Relaxed structures from a DFT study of interstitial C in Ta2O5 (C2/c)

They can include metastable forms and reference structures, such as a clean host or a free molecule. Learned potentials proposed many of the starting structures, and made any amorphous part.

A periodic cell (CO50Ta20, charge +3, net moment 1 μB), relaxed in HSE06:
71
Lattice="6.4114 -7.3006 0.0282 -7.7548 -2.4335 5.341 -5.068 -7.3006 -5.3974" pbc="T T T"
Ta -0.833 -13.49 -4.047
Ta -3.596 -10.907 -3.989
O -5.387 -6.79 -4.019
Ta -3.547 -6.377 -3.797
O -1.768 -10.078 -3.358
O -1.786 -14.96 -3.348
O 1.824 -11.67 -3.19
O -4.251 -9.431 -2.865
O -7.217 -9.994 -2.628
O -0.851 -7.521 -2.6
O -0.814 -12.46 -2.535
O -3.3 -11.819 -2.05
O 3.171 -9.391 -2.013
O -3.357 -6.932 -1.984
O -6.07 -12.681 -1.415
Ta -1.423 -10.932 -1.42
Ta -7.88 -8.55 -1.445
O -6.111 -7.855 -1.354
Ta -1.37 -6.035 -1.423
Ta -4.243 -13.291 -1.322
O 0.342 -10.253 -1.327
O 0.379 -5.356 -1.322
Ta 2.114 -10.914 -1.223
Ta -4.355 -8.598 -1.219
Ta 2.175 -6.041 -1.233
O -2.604 -14.344 -0.663
O -8.852 -11.866 -0.707
O -2.468 -9.404 -0.681
O -2.454 -4.509 -0.733
O 4.04 -6.874 -0.643
O -4.985 -10.055 -0.167
O -4.947 -5.177 -0.213
O 1.463 -2.708 -0.173
O 1.512 -7.5 -0.074
O -5.256 -14.656 0.106
O -1.481 -11.95 0.104
O -7.891 -9.513 0.1
O -1.455 -7.007 0.127
O -1.445 -2.108 0.116
O -7.442 -14.116 0.381
O -3.956 -12.485 0.646
O -10.392 -10.107 0.583
O -3.987 -2.779 0.568
O -3.963 -7.666 0.655
O 2.618 -5.132 0.678
C -6.236 -14.142 0.875
Ta -8.476 -11.011 1.23
Ta -2.118 -8.498 1.226
Ta -8.584 -6.088 1.22
Ta -2.053 -3.596 1.176
O -0.352 -9.227 1.286
O -6.802 -6.821 1.262
Ta -5.049 -6.145 1.335
O -0.306 -4.32 1.318
O -6.717 -11.624 1.381
Ta 1.394 -8.545 1.43
Ta -4.93 -10.941 1.471
O -3.118 -10.058 1.997
O -9.683 -7.634 1.994
O -3.073 -5.195 1.989
O -5.616 -4.636 2.458
O -5.601 -9.439 2.554
O 0.767 -7.08 2.605
O -2.112 -7.591 2.842
O -8.528 -5.134 2.773
O -4.582 -6.934 3.339
O -4.631 -2.131 3.303
Ta -2.776 -5.971 3.717
Ta -2.749 -10.894 3.898
O -0.968 -10.252 3.989
Ta -5.625 -3.688 4.01

A periodic cell (CO50Ta20, charge +2), relaxed in HSE06:
71
Lattice="6.4114 -7.3006 0.0282 -7.7548 -2.4335 5.341 -5.068 -7.3006 -5.3974" pbc="T T T"
Ta -0.788 -13.587 -4.023
Ta -3.574 -10.936 -4.003
O -5.5 -7.138 -3.782
Ta -3.751 -6.253 -3.762
O -1.784 -10.065 -3.374
O -1.824 -14.954 -3.301
O -4.275 -9.503 -2.819
O 2.187 -11.921 -2.714
O -0.747 -12.403 -2.62
O -7.205 -9.985 -2.579
O -0.819 -7.557 -2.534
O -3.241 -11.797 -2.079
O 3.142 -9.381 -1.978
O -3.363 -6.971 -1.957
Ta -4.218 -13.239 -1.381
O -6.062 -12.64 -1.432
Ta -1.386 -10.921 -1.429
Ta -7.878 -8.549 -1.418
Ta -1.397 -6.03 -1.428
O 0.363 -10.229 -1.303
O -6.124 -7.863 -1.265
O 0.373 -5.377 -1.307
Ta 2.142 -10.924 -1.18
Ta -4.345 -8.578 -1.242
Ta 2.165 -6.048 -1.206
O -2.589 -14.302 -0.69
O -8.842 -11.862 -0.701
O -2.468 -9.412 -0.688
O -2.42 -4.492 -0.657
O 4.037 -6.905 -0.617
O -5.173 -14.79 -0.26
O 1.453 -2.692 -0.161
O -4.974 -10.05 -0.125
O 1.514 -7.528 -0.073
O -4.964 -5.126 -0.119
O -7.412 -14.389 0.046
O -1.499 -11.958 0.066
O -7.901 -9.482 0.143
O -1.474 -7.023 0.112
O -1.422 -2.1 0.108
C -6.28 -14.836 0.353
O -4.014 -12.547 0.649
O -10.415 -10.06 0.62
O -3.986 -7.658 0.683
O 2.594 -5.158 0.677
O -3.939 -2.748 0.679
Ta -2.153 -8.499 1.219
Ta -8.628 -6.127 1.216
Ta -2.021 -3.548 1.186
Ta -8.547 -10.956 1.254
O -0.37 -9.229 1.307
O -6.821 -6.806 1.288
O -0.291 -4.325 1.333
O -6.774 -11.658 1.357
Ta 1.374 -8.563 1.442
Ta -5.078 -6.143 1.391
Ta -5.01 -10.978 1.463
O -3.078 -5.16 1.949
O -3.138 -10.065 2.005
O -9.575 -7.669 1.991
O -5.606 -4.631 2.541
O -5.607 -9.465 2.58
O 0.776 -7.024 2.553
O -2.11 -7.542 2.788
O -8.545 -5.123 2.754
O -4.572 -6.936 3.348
O -4.651 -2.098 3.337
Ta -2.776 -5.89 3.659
Ta -2.764 -10.901 3.858
O -0.996 -10.217 4.003
Ta -5.647 -3.631 4.084

A periodic cell (CO50Ta20, charge +1, net moment 1 μB), relaxed in HSE06:
71
Lattice="6.4114 -7.3006 0.0282 -7.7548 -2.4335 5.341 -5.068 -7.3006 -5.3974" pbc="T T T"
Ta -0.696 -13.585 -4.033
Ta -3.575 -10.957 -4.001
Ta -3.774 -6.211 -3.814
O -5.501 -7.156 -3.58
O -1.791 -10.058 -3.375
O -1.789 -14.932 -3.317
O -4.279 -9.52 -2.81
O 2.152 -11.936 -2.671
O -0.745 -12.381 -2.64
O -7.194 -9.974 -2.581
O -0.805 -7.549 -2.547
O -3.243 -11.8 -2.068
O 3.139 -9.378 -1.978
O -3.321 -6.982 -1.947
O -6.069 -12.627 -1.463
Ta -4.256 -13.256 -1.375
Ta -1.403 -10.932 -1.439
Ta -7.874 -8.528 -1.419
Ta -1.441 -6.042 -1.435
O 0.343 -10.224 -1.299
Ta -4.331 -8.547 -1.267
O 0.358 -5.394 -1.321
Ta 2.125 -10.915 -1.178
O -6.125 -7.867 -1.196
Ta 2.14 -6.053 -1.193
O -2.571 -14.295 -0.699
O -8.849 -11.861 -0.705
O -2.468 -9.408 -0.69
O -2.426 -4.495 -0.654
O 4.057 -6.912 -0.6
O -5.141 -14.794 -0.345
O 1.449 -2.692 -0.151
O -4.958 -10.031 -0.123
O 1.525 -7.549 -0.095
O -4.975 -5.116 -0.098
O -7.429 -14.368 0.001
O -1.498 -11.958 0.07
O -7.904 -9.481 0.128
O -1.465 -7.026 0.108
O -1.423 -2.115 0.114
C -6.289 -14.925 0.283
O -4.013 -12.534 0.646
O -10.404 -10.067 0.6
O -3.976 -7.649 0.687
O 2.576 -5.16 0.668
O -3.931 -2.746 0.692
Ta -8.559 -10.947 1.247
Ta -2.15 -8.512 1.217
Ta -8.625 -6.126 1.211
Ta -2.041 -3.571 1.208
O -6.775 -11.643 1.342
O -0.355 -9.217 1.313
O -6.82 -6.796 1.309
O -0.298 -4.329 1.328
Ta -5.007 -10.965 1.447
Ta -5.065 -6.137 1.405
Ta 1.39 -8.545 1.454
O -3.128 -10.068 2.003
O -9.599 -7.66 1.967
O -3.086 -5.167 1.961
O 0.8 -6.993 2.508
O -5.593 -9.459 2.583
O -5.604 -4.631 2.557
O -2.108 -7.538 2.771
O -8.55 -5.133 2.756
O -4.649 -2.088 3.328
O -4.573 -6.94 3.358
Ta -2.792 -5.921 3.701
Ta -2.779 -10.922 3.873
O -1.007 -10.234 4.002
Ta -5.653 -3.622 4.1

A periodic cell (CO50Ta20), relaxed in HSE06:
71
Lattice="6.4114 -7.3006 0.0282 -7.7548 -2.4335 5.341 -5.068 -7.3006 -5.3974" pbc="T T T"
Ta -0.792 -13.379 -4.076
Ta -3.592 -10.879 -3.979
O -5.532 -6.84 -3.825
Ta -3.669 -6.229 -3.824
O -1.837 -14.907 -3.352
O -1.773 -10.01 -3.393
O 2.113 -11.908 -2.803
O -4.283 -9.383 -2.846
O -7.226 -9.946 -2.586
O -0.808 -12.363 -2.544
O -0.768 -7.544 -2.537
O -3.219 -11.653 -2.038
O 3.117 -9.388 -2.002
O -3.268 -6.953 -1.946
Ta -7.871 -8.453 -1.459
Ta -4.289 -13.146 -1.44
O -6.108 -12.666 -1.355
Ta -1.395 -10.884 -1.392
Ta -1.412 -6.041 -1.41
O 0.383 -10.201 -1.325
O -6.093 -7.807 -1.299
O 0.354 -5.356 -1.298
Ta 2.13 -10.949 -1.246
Ta -4.317 -8.506 -1.24
Ta 2.124 -6.055 -1.218
O -2.507 -14.205 -0.735
O -8.869 -11.791 -0.726
O -2.459 -9.354 -0.667
O -2.444 -4.505 -0.662
O 3.958 -6.941 -0.636
O -5.688 -15.587 -0.361
O -4.97 -10.002 -0.16
O -4.953 -5.129 -0.154
O 1.461 -2.676 -0.158
C -4.839 -14.729 -0.093
O 1.453 -7.55 -0.111
O -7.917 -14.305 0.117
O -1.45 -11.874 0.125
O -7.907 -9.416 0.102
O -1.469 -2.166 0.127
O -1.455 -7.006 0.158
O -3.957 -12.447 0.629
O -10.368 -10.072 0.65
O -3.972 -7.631 0.688
O 2.416 -5.167 0.707
O -3.964 -2.754 0.678
Ta -8.511 -10.922 1.234
Ta -8.601 -6.111 1.211
O -6.742 -11.619 1.312
Ta -2.121 -8.501 1.261
O -6.783 -6.74 1.301
Ta -2.111 -3.654 1.278
Ta -4.966 -10.937 1.425
O -0.345 -9.192 1.359
Ta 1.438 -8.525 1.436
Ta -5.005 -6.094 1.401
O -0.314 -4.286 1.423
O -3.15 -10.043 2.005
O -9.506 -7.646 2.042
O -3.127 -5.184 2
O -5.603 -4.582 2.515
O -5.635 -9.445 2.555
O 0.747 -6.984 2.551
O -8.601 -5.135 2.749
O -2.152 -7.535 2.817
O -4.645 -6.933 3.353
O -4.661 -2.048 3.359
Ta -2.82 -10.947 3.935
O -1.022 -10.382 3.947
Ta -2.832 -6.061 3.943
Ta -5.622 -3.624 4.066

A periodic cell (CO50Ta20, charge -1, net moment 1 μB), relaxed in HSE06:
71
Lattice="6.4114 -7.3006 0.0282 -7.7548 -2.4335 5.341 -5.068 -7.3006 -5.3974" pbc="T T T"
Ta -0.804 -13.38 -4.142
C -5.215 -6.954 -4.06
Ta -3.617 -10.943 -3.946
O -6.144 -7.752 -3.88
Ta -3.534 -5.992 -3.949
O -1.764 -10.058 -3.381
O -2 -14.87 -3.281
O 2.177 -11.844 -2.783
O -4.253 -9.476 -2.79
O -0.749 -12.451 -2.556
O -7.203 -9.944 -2.642
O -0.74 -7.548 -2.566
O -3.25 -11.827 -2.037
O 3.122 -9.365 -2.015
O -3.209 -6.946 -1.981
Ta -1.43 -10.928 -1.465
Ta -7.844 -8.468 -1.484
O -6.088 -12.615 -1.378
O 0.344 -10.231 -1.361
Ta -1.418 -6.065 -1.422
Ta -4.334 -13.357 -1.297
Ta -4.266 -8.455 -1.263
O -6.056 -7.804 -1.306
Ta 2.128 -6.061 -1.258
O 0.361 -5.363 -1.318
Ta 2.122 -10.897 -1.228
O -2.449 -14.238 -0.685
O -8.869 -11.818 -0.729
O -2.428 -9.38 -0.687
O 3.947 -6.96 -0.674
O -2.468 -4.557 -0.682
O -4.951 -14.806 -0.199
O -4.921 -9.965 -0.148
O 1.45 -7.554 -0.125
O -4.963 -5.097 -0.138
O 1.447 -2.658 -0.088
O -1.469 -2.3 -0.025
O -7.852 -14.31 0.079
O -1.425 -11.878 0.098
O -7.829 -9.456 0.056
O -1.411 -7.027 0.14
O -10.265 -10.05 0.604
O -3.944 -12.478 0.659
O -3.938 -7.607 0.662
O 2.464 -5.171 0.672
O -3.952 -2.742 0.663
Ta -8.528 -10.926 1.206
Ta -2.098 -8.516 1.249
Ta -8.5 -6.077 1.179
Ta -2.111 -3.666 1.234
O -6.736 -11.626 1.273
O -6.726 -6.755 1.31
Ta -4.971 -10.952 1.387
O -0.35 -9.223 1.373
Ta -4.958 -6.06 1.42
O -0.328 -4.326 1.363
Ta 1.435 -8.489 1.452
O -3.131 -10.049 1.988
O -9.427 -7.612 1.995
O -3.122 -5.187 1.981
O -5.631 -9.455 2.527
O 0.653 -7.01 2.549
O -5.615 -4.594 2.569
O -8.511 -5.076 2.715
O -2.133 -7.541 2.8
O -4.621 -6.951 3.34
O -4.64 -2.082 3.358
Ta -2.788 -10.937 3.882
Ta -2.781 -6.057 3.943
O -1.019 -10.247 4.05
Ta -5.634 -3.598 4.123

A periodic cell (CO50Ta20, charge -2), relaxed in HSE06:
71
Lattice="6.4114 -7.3006 0.0282 -7.7548 -2.4335 5.341 -5.068 -7.3006 -5.3974" pbc="T T T"
C 0.993 -14.332 -4.877
Ta -0.726 -13.413 -4.203
Ta -3.616 -10.969 -3.957
Ta -3.784 -6.213 -3.983
O -1.804 -14.939 -3.384
O -1.79 -10.048 -3.385
O -5.538 -7.174 -3.441
O 2.076 -11.945 -2.826
O -4.29 -9.524 -2.783
O -0.744 -12.395 -2.596
O -7.179 -9.97 -2.606
O -0.774 -7.549 -2.575
O -3.268 -11.839 -2.031
O 3.114 -9.373 -1.964
O -3.285 -6.99 -2.025
Ta -1.424 -11.012 -1.463
Ta -7.849 -8.464 -1.453
Ta -1.489 -6.063 -1.472
O -6.061 -12.651 -1.379
O 0.346 -10.265 -1.354
Ta 2.13 -10.923 -1.294
Ta 2.067 -6.008 -1.27
O 0.282 -5.345 -1.339
Ta -4.296 -13.411 -1.224
Ta -4.288 -8.532 -1.247
O -6.079 -7.874 -1.141
O -2.419 -14.242 -0.688
O -8.828 -11.809 -0.731
O -2.452 -9.4 -0.677
O 3.811 -6.917 -0.712
O -2.484 -4.529 -0.705
O -4.954 -5.124 -0.159
O -4.925 -14.807 -0.13
O -4.906 -10.021 -0.098
O 1.416 -7.517 -0.122
O 1.448 -2.651 -0.102
O -7.9 -14.252 0.085
O -1.456 -11.898 0.135
O -7.89 -9.48 0.078
O -1.482 -7.018 0.102
O -1.462 -2.218 0.105
O -10.347 -10.076 0.633
O -3.937 -12.481 0.7
O -3.938 -7.641 0.673
O 2.445 -5.185 0.671
O -3.964 -2.762 0.657
Ta -8.508 -10.963 1.218
Ta -2.095 -8.539 1.227
Ta -2.118 -3.645 1.241
O -6.723 -11.624 1.343
O -0.316 -9.173 1.273
Ta -8.565 -6.04 1.33
O -0.331 -4.33 1.329
Ta 1.471 -8.487 1.423
O -6.759 -6.725 1.373
Ta -4.973 -6.096 1.382
Ta -4.933 -10.942 1.492
O -9.535 -7.612 1.977
O -3.099 -5.21 1.971
O -3.124 -10.024 2.067
O -5.68 -9.427 2.524
O -5.523 -4.624 2.538
O 0.779 -7.042 2.586
O -2.1 -7.559 2.798
O -8.555 -5.058 2.845
O -4.622 -6.956 3.337
O -4.598 -2.083 3.342
O -0.851 -10.248 3.656
Ta -2.751 -6.056 3.901
Ta -2.638 -10.731 4.111
Ta -5.579 -3.626 4.08

A periodic cell (CO50Ta20, charge +3, net moment 1 μB), relaxed in HSE06:
71
Lattice="6.4114 -7.3006 0.0282 -7.7548 -2.4335 5.341 -5.068 -7.3006 -5.3974" pbc="T T T"
Ta -0.809 -13.379 -4.105
Ta -3.705 -10.979 -3.97
O -5.44 -6.751 -4.029
Ta -3.632 -6.175 -3.948
O -1.859 -10.074 -3.395
O -1.832 -14.911 -3.345
O 2.157 -11.909 -2.77
O -4.319 -9.474 -2.833
O -0.734 -12.334 -2.573
O -7.225 -9.949 -2.503
O -0.422 -7.927 -2.149
O -3.153 -7.01 -2.062
O -3.311 -11.816 -1.989
O 3.095 -9.37 -1.999
Ta -1.645 -11.013 -1.454
Ta -7.797 -8.447 -1.365
Ta -1.48 -5.991 -1.388
O -6.087 -12.651 -1.327
O 0.329 -9.849 -1.332
Ta -4.296 -8.52 -1.265
C 0.336 -8.531 -1.323
O -6.056 -7.752 -1.325
Ta 2.172 -5.943 -1.321
O 0.321 -5.424 -1.349
Ta -4.356 -13.438 -1.205
Ta 2.221 -10.96 -1.241
O -8.945 -11.812 -0.778
O -2.48 -14.248 -0.673
O -2.453 -9.37 -0.674
O -2.476 -4.478 -0.682
O 3.794 -6.987 -0.621
O 1.082 -7.92 -0.502
O -4.95 -9.976 -0.176
O -5.073 -5.005 -0.189
O 1.371 -2.763 -0.166
O -4.985 -14.896 -0.137
O -7.976 -14.349 0.053
O -1.468 -11.878 0.122
O -1.495 -6.984 0.138
O -1.498 -2.145 0.145
O -7.899 -9.448 0.16
O -10.441 -10.104 0.608
O -3.973 -7.57 0.645
O -3.947 -12.516 0.659
O 2.343 -5.277 0.696
O -3.972 -2.721 0.696
Ta -8.547 -11.102 1.082
Ta -8.56 -6.094 1.25
O -6.701 -11.644 1.318
Ta -2.169 -8.504 1.269
O -6.765 -6.737 1.299
Ta -2.153 -3.58 1.338
Ta -4.978 -10.945 1.396
O -0.353 -9.15 1.382
Ta -5.009 -6.022 1.36
O -0.402 -4.338 1.37
Ta 1.429 -8.614 1.68
O -3.127 -10.04 2.013
O -9.501 -7.713 1.986
O -3.171 -5.15 1.991
O -5.606 -9.423 2.521
O 0.77 -6.978 2.538
O -5.687 -4.564 2.512
O -2.173 -7.518 2.815
O -8.597 -5.132 2.806
O -4.684 -6.896 3.297
O -4.703 -2.088 3.355
Ta -2.835 -10.928 3.945
Ta -2.769 -6.032 3.92
O -1.078 -10.222 4.044
Ta -5.757 -3.699 4.127

A periodic cell (CO50Ta20, charge +4), relaxed in DD-RSH-CAM:
71
Lattice="6.4114 -7.3006 0.0282 -7.7548 -2.4335 5.341 -5.068 -7.3006 -5.3974" pbc="T T T"
Ta -0.806 -13.376 -4.12
Ta -3.693 -10.977 -3.965
O -5.426 -6.715 -4.03
Ta -3.627 -6.139 -3.924
O -1.826 -10.041 -3.394
O -1.828 -14.91 -3.332
O -4.29 -9.477 -2.819
O 2.17 -11.917 -2.744
O -0.748 -12.327 -2.597
O -7.244 -9.943 -2.505
O -0.444 -7.918 -2.146
O -3.15 -7.007 -2.059
O -3.3 -11.817 -2.01
O 3.085 -9.379 -2.008
Ta -1.637 -11.019 -1.475
Ta -7.795 -8.434 -1.381
Ta -1.483 -5.978 -1.369
O -6.087 -12.714 -1.337
O 0.322 -9.836 -1.348
Ta -4.28 -8.508 -1.275
C 0.316 -8.524 -1.333
O -6.053 -7.78 -1.325
Ta 2.165 -5.958 -1.317
O 0.321 -5.442 -1.334
Ta -4.338 -13.441 -1.204
Ta 2.217 -10.955 -1.223
O -2.473 -14.243 -0.664
O -8.857 -11.835 -0.685
O -2.465 -9.38 -0.671
O -2.486 -4.479 -0.661
O 3.779 -7.004 -0.616
O 1.063 -7.923 -0.514
O -4.943 -9.971 -0.166
O -5.064 -4.987 -0.158
O -4.942 -14.895 -0.118
O 1.421 -2.735 -0.141
O -7.983 -14.374 0.021
O -1.486 -11.88 0.099
O -1.51 -6.998 0.136
O -1.517 -2.15 0.133
O -7.924 -9.428 0.158
O -10.38 -10.099 0.64
O -3.978 -7.564 0.637
O -3.969 -12.492 0.651
O 2.346 -5.271 0.683
O -3.968 -2.716 0.696
Ta -8.553 -11.089 1.016
Ta -2.163 -8.531 1.224
Ta -8.562 -6.079 1.247
O -6.771 -11.6 1.288
O -6.769 -6.695 1.307
Ta -2.159 -3.573 1.342
Ta -4.968 -10.917 1.386
O -0.355 -9.148 1.373
Ta -5.004 -6.028 1.368
O -0.395 -4.29 1.362
Ta 1.426 -8.613 1.679
O -3.163 -10.046 1.996
O -9.493 -7.699 2.013
O -3.159 -5.157 2.014
O -5.622 -9.45 2.53
O 0.784 -6.996 2.555
O -5.646 -4.585 2.566
O -2.159 -7.575 2.801
O -8.612 -5.115 2.789
O -4.678 -6.929 3.283
O -4.712 -2.098 3.344
Ta -2.871 -10.948 3.941
Ta -2.746 -6.119 3.861
O -1.091 -10.252 4.039
Ta -5.793 -3.678 4.127

A periodic cell (CO50Ta20, charge +3, net moment 1 μB), relaxed in DD-RSH-CAM:
71
Lattice="6.4114 -7.3006 0.0282 -7.7548 -2.4335 5.341 -5.068 -7.3006 -5.3974" pbc="T T T"
Ta -0.841 -13.51 -4.04
Ta -3.587 -10.901 -3.984
O -5.374 -6.761 -4.017
Ta -3.523 -6.395 -3.774
O -1.772 -10.072 -3.355
O -1.788 -14.958 -3.324
O 1.782 -11.691 -3.26
O -4.233 -9.433 -2.853
O -0.835 -12.468 -2.554
O -7.211 -9.993 -2.617
O -0.884 -7.504 -2.625
O -3.32 -11.84 -2.075
O 3.184 -9.402 -2.022
O -3.377 -6.927 -1.98
O -6.067 -12.71 -1.42
Ta -1.426 -10.929 -1.437
Ta -7.883 -8.581 -1.447
Ta -1.364 -6.007 -1.417
Ta -4.238 -13.295 -1.325
O 0.287 -10.28 -1.339
O -6.118 -7.884 -1.344
O 0.396 -5.392 -1.319
Ta 2.123 -10.839 -1.168
Ta -4.365 -8.608 -1.21
Ta 2.201 -6.037 -1.225
O -8.838 -11.876 -0.701
O -2.489 -9.407 -0.669
O -2.396 -4.509 -0.683
O -2.63 -14.359 -0.648
O 4.056 -6.878 -0.641
O -4.987 -10.053 -0.152
O -4.943 -5.14 -0.189
O 1.486 -2.707 -0.163
O 1.546 -7.499 -0.054
O -5.318 -14.671 0.099
O -1.514 -11.966 0.084
O -7.904 -9.526 0.098
O -1.465 -7.021 0.102
O -1.437 -2.084 0.106
O -7.448 -14.102 0.379
O -3.977 -12.493 0.645
O -10.391 -10.101 0.576
O -3.974 -7.653 0.638
O -3.94 -2.758 0.65
O 2.631 -5.139 0.674
C -6.285 -14.218 0.859
Ta -8.468 -11.008 1.236
Ta -2.12 -8.492 1.2
Ta -8.594 -6.073 1.2
Ta -2.037 -3.561 1.155
O -0.358 -9.202 1.281
O -6.811 -6.795 1.25
Ta -5.064 -6.139 1.32
O -0.29 -4.282 1.32
O -6.709 -11.601 1.396
Ta 1.388 -8.544 1.434
Ta -4.925 -10.934 1.476
O -3.117 -10.057 2.001
O -9.705 -7.625 2.008
O -3.057 -5.176 1.982
O -5.59 -4.651 2.474
O -5.576 -9.452 2.578
O 0.776 -7.097 2.625
O -2.13 -7.578 2.809
O -8.539 -5.125 2.754
O -4.574 -6.939 3.33
O -4.628 -2.142 3.309
Ta -2.771 -5.955 3.665
Ta -2.72 -10.885 3.879
O -0.948 -10.281 3.98
Ta -5.603 -3.705 4.02

A periodic cell (CO50Ta20, charge +2), relaxed in DD-RSH-CAM:
71
Lattice="6.4114 -7.3006 0.0282 -7.7548 -2.4335 5.341 -5.068 -7.3006 -5.3974" pbc="T T T"
Ta -0.798 -13.586 -4.024
Ta -3.57 -10.926 -3.993
O -5.511 -7.106 -3.787
Ta -3.751 -6.246 -3.754
O -1.785 -10.054 -3.367
O -1.824 -14.95 -3.291
O -4.265 -9.503 -2.807
O 2.192 -11.933 -2.695
O -0.764 -12.397 -2.635
O -7.22 -9.975 -2.596
O -0.838 -7.544 -2.554
O -3.245 -11.805 -2.089
O 3.141 -9.393 -1.988
O -3.371 -6.982 -1.968
Ta -4.215 -13.243 -1.379
O -6.056 -12.662 -1.441
Ta -1.39 -10.928 -1.437
Ta -7.884 -8.557 -1.427
Ta -1.397 -6.032 -1.434
O 0.362 -10.266 -1.303
O -6.127 -7.898 -1.27
O 0.374 -5.408 -1.305
Ta 2.145 -10.931 -1.174
Ta -4.346 -8.584 -1.234
Ta 2.17 -6.053 -1.197
O -2.592 -14.308 -0.683
O -8.837 -11.873 -0.696
O -2.468 -9.422 -0.681
O 4.035 -6.912 -0.609
O -2.42 -4.499 -0.646
O -5.164 -14.779 -0.248
O -4.96 -10.043 -0.107
O 1.529 -7.518 -0.053
O -4.945 -5.118 -0.094
O 1.471 -2.682 -0.144
O -7.387 -14.406 0.037
O -1.514 -11.966 0.047
O -7.921 -9.492 0.124
O -1.492 -7.033 0.091
O -1.439 -2.107 0.094
C -6.261 -14.829 0.356
O -4.012 -12.538 0.642
O -10.42 -10.051 0.615
O -3.989 -7.651 0.675
O 2.594 -5.15 0.667
O -3.942 -2.74 0.668
Ta -8.55 -10.952 1.246
Ta -2.159 -8.496 1.208
Ta -8.634 -6.119 1.208
Ta -2.026 -3.545 1.182
O -0.371 -9.196 1.304
O -6.822 -6.774 1.287
O -0.289 -4.288 1.329
O -6.774 -11.622 1.362
Ta 1.375 -8.559 1.447
Ta -5.077 -6.139 1.4
Ta -5.005 -10.973 1.473
O -3.138 -10.054 2.017
O -9.573 -7.657 2.001
O -3.07 -5.152 1.97
O -5.59 -9.472 2.6
O 0.788 -7.031 2.566
O -5.592 -4.641 2.559
O -8.561 -5.113 2.736
O -2.121 -7.532 2.765
O -4.568 -6.944 3.344
O -4.654 -2.107 3.329
Ta -2.771 -5.9 3.664
Ta -2.767 -10.907 3.854
O -0.995 -10.254 3.996
Ta -5.643 -3.638 4.09

A periodic cell (CO50Ta20, charge +1, net moment 1 μB), relaxed in DD-RSH-CAM:
71
Lattice="6.4114 -7.3006 0.0282 -7.7548 -2.4335 5.341 -5.068 -7.3006 -5.3974" pbc="T T T"
Ta -0.8 -13.571 -4.032
Ta -3.577 -10.921 -3.988
Ta -3.714 -6.199 -3.799
O -5.562 -7.025 -3.733
O -1.795 -10.04 -3.367
O -1.826 -14.959 -3.295
O -4.274 -9.482 -2.816
O 2.159 -11.938 -2.658
O -0.795 -12.366 -2.636
O -7.213 -9.975 -2.588
O -0.831 -7.543 -2.564
O -3.257 -11.772 -2.079
O 3.143 -9.389 -1.981
O -3.331 -6.992 -1.92
Ta -4.228 -13.25 -1.395
O -6.066 -12.667 -1.435
Ta -1.399 -10.929 -1.439
Ta -7.873 -8.537 -1.431
Ta -1.448 -6.059 -1.427
O 0.347 -10.249 -1.294
O 0.349 -5.428 -1.32
Ta 2.127 -10.935 -1.173
Ta -4.326 -8.554 -1.249
O -6.117 -7.886 -1.245
Ta 2.134 -6.062 -1.202
O -2.567 -14.289 -0.704
O -8.831 -11.904 -0.682
O -2.472 -9.412 -0.68
O 4.011 -6.929 -0.607
O -2.423 -4.505 -0.641
O -5.101 -14.764 -0.369
O -4.949 -10.029 -0.105
O 1.525 -7.534 -0.069
O -4.95 -5.112 -0.07
O 1.45 -2.681 -0.142
O -7.352 -14.503 0.001
O -1.51 -11.955 0.06
O -7.899 -9.489 0.111
O -1.471 -7.032 0.112
O -1.439 -2.121 0.105
C -6.184 -14.921 0.274
O -4.004 -12.529 0.643
O -10.367 -10.085 0.584
O -3.977 -7.647 0.695
O 2.572 -5.131 0.652
O -3.933 -2.739 0.695
Ta -8.557 -10.947 1.234
Ta -2.162 -8.509 1.218
Ta -8.636 -6.102 1.207
Ta -2.044 -3.561 1.201
O -6.77 -11.631 1.341
O -0.366 -9.194 1.315
O -6.822 -6.762 1.298
O -0.296 -4.287 1.342
Ta -5.074 -6.135 1.424
Ta -5.011 -10.967 1.456
Ta 1.386 -8.554 1.456
O -3.134 -10.062 2.02
O -9.587 -7.652 1.971
O -3.061 -5.17 1.995
O 0.809 -6.987 2.509
O -5.6 -9.477 2.588
O -5.574 -4.643 2.579
O -8.563 -5.121 2.747
O -2.118 -7.551 2.772
O -4.578 -6.962 3.349
O -4.661 -2.097 3.332
Ta -2.77 -5.937 3.702
Ta -2.794 -10.917 3.872
O -1.01 -10.261 4.002
Ta -5.66 -3.622 4.111
